Relaxed point defects in Cs2PdF4 (I4/mmm)

Each is one defect in a periodic cell, named by the atoms that it adds and removes. Nearby atoms may have rearranged, and its site needn't be the most stable one. Unless it was free, the lattice is the bulk crystal's, which may come from another functional.

One interstitial H atom (Cs16F32HPd8, charge +1), loosely relaxed in r2SCAN+rVV10:
57
Lattice="6.4609 6.4609 -7.9659 6.4609 6.4609 7.9659 6.4609 -6.4609 -7.9659" pbc="T T T"
F 11.055 -1.813 -12.109
F 11.063 1.778 -12.032
F 14.742 1.847 -11.881
Pd 16.132 3.246 -11.825
Cs 9.658 -0.014 -10.004
Cs 12.806 3.207 -9.95
F 7.872 -1.379 -7.962
F 11.435 -1.392 -7.969
Pd 6.478 0.016 -7.963
Pd 12.83 0.003 -7.967
F 7.878 1.4 -7.961
F 11.433 1.39 -7.97
F 14.218 1.407 -7.968
F 8.171 5.09 -7.964
F 11.213 5.058 -7.965
F 13.958 5.279 -7.966
Cs 16.138 6.5 -6.074
Cs 6.525 3.218 -5.982
Cs 12.805 3.206 -5.984
Cs 6.565 -3.127 -5.919
Cs 9.662 -0.015 -5.929
Cs 9.687 6.268 -5.629
F 4.599 -1.919 -4.151
F 14.752 4.647 -4.159
F 4.6 1.844 -4.052
F 14.742 1.848 -4.055
Pd 16.134 3.244 -4.103
F 14.72 8.232 -4.078
F 8.26 1.774 -3.9
F 11.064 1.776 -3.895
Pd 9.661 3.152 -3.852
F 11.061 8.309 -3.906
F 8.29 -1.811 -3.811
F 11.054 -1.813 -3.816
F 8.26 4.543 -3.825
F 11.063 4.542 -3.815
Cs 3.217 -0.198 -2.339
Cs 6.313 3.31 -2.034
Cs 13.027 3.335 -2.045
Cs 12.991 9.679 -1.983
Cs 9.674 0.042 -1.891
Cs 9.654 6.474 -1.889
Pd 0.448 0.115 0.002
Pd 6.019 0.078 -0.001
H 3.208 1.445 -0.001
F 4.394 1.434 -0.006
F 2.077 1.495 0.004
F 7.37 1.495 0
F 12.023 1.529 -0.001
F 7.761 5.07 0.002
F 11.55 5.08 0.001
F 11.552 7.883 0.001
F 11.894 11.778 0.002
Cs 9.655 6.475 1.888
Cs 6.307 3.308 2.032
Pd 9.658 3.151 3.847
F 8.257 4.542 3.816

One interstitial H atom (Cs16F32HPd8, charge -1), loosely relaxed in r2SCAN+rVV10:
57
Lattice="6.4609 6.4609 -7.9659 6.4609 6.4609 7.9659 6.4609 -6.4609 -7.9659" pbc="T T T"
F 14.686 1.878 -12.025
F 11.004 1.764 -11.871
Cs 12.884 3.182 -9.932
Cs 9.445 -0.012 -9.81
F 11.561 1.352 -7.99
F 8.395 1.939 -8.035
F 7.807 5.104 -7.99
F 11.521 5.069 -8.005
F 14.302 5.062 -7.968
F 17.952 5.059 -7.97
F 7.806 -5.066 -7.897
Pd 19.327 6.469 -7.939
F 7.754 -1.547 -7.695
Pd 6.28 -0.172 -7.601
H 6.875 0.415 -6.322
Cs 9.646 0.099 -6.025
Cs 6.554 3.192 -6.028
Cs 12.897 3.208 -5.995
Cs 9.66 6.444 -5.993
Cs 6.359 -3.26 -5.912
Cs 16.147 6.405 -5.928
F 11.066 4.611 -4.151
Pd 9.638 -3.204 -3.995
F 11.077 1.831 -3.987
Pd 3.249 3.187 -3.997
Pd 9.684 3.229 -3.987
F 8.285 4.622 -3.99
F 14.76 4.564 -4.041
F 14.679 8.226 -4.009
F 11.015 8.307 -4.038
F 4.544 -1.912 -3.861
F 8.249 -1.812 -3.933
F 11.05 -1.838 -3.94
F 4.64 1.797 -3.934
F 8.292 1.836 -3.855
F 4.615 4.598 -3.938
Pd 16.071 9.616 -3.918
Cs 3.174 -0.032 -1.97
Cs 9.693 -0.009 -1.99
Cs 13.007 3.076 -2.048
Cs 6.447 3.241 -1.992
Cs 9.536 6.549 -2.048
Cs 12.905 9.452 -1.849
F 11.752 5.29 -1.167
Pd 6.452 0 -0.002
F 5.054 1.389 -0.008
F 7.843 1.391 0.043
F 5.055 5.036 -0.006
Pd 6.465 6.411 0.024
F 11.46 1.395 0.06
F 7.852 5.006 0.06
F 7.852 7.812 0.072
F 11.369 7.765 0.252
Cs 6.396 3.233 2.036
Cs 9.661 6.368 2.05
F 8.332 8.233 3.9
F 8.222 4.552 4.051
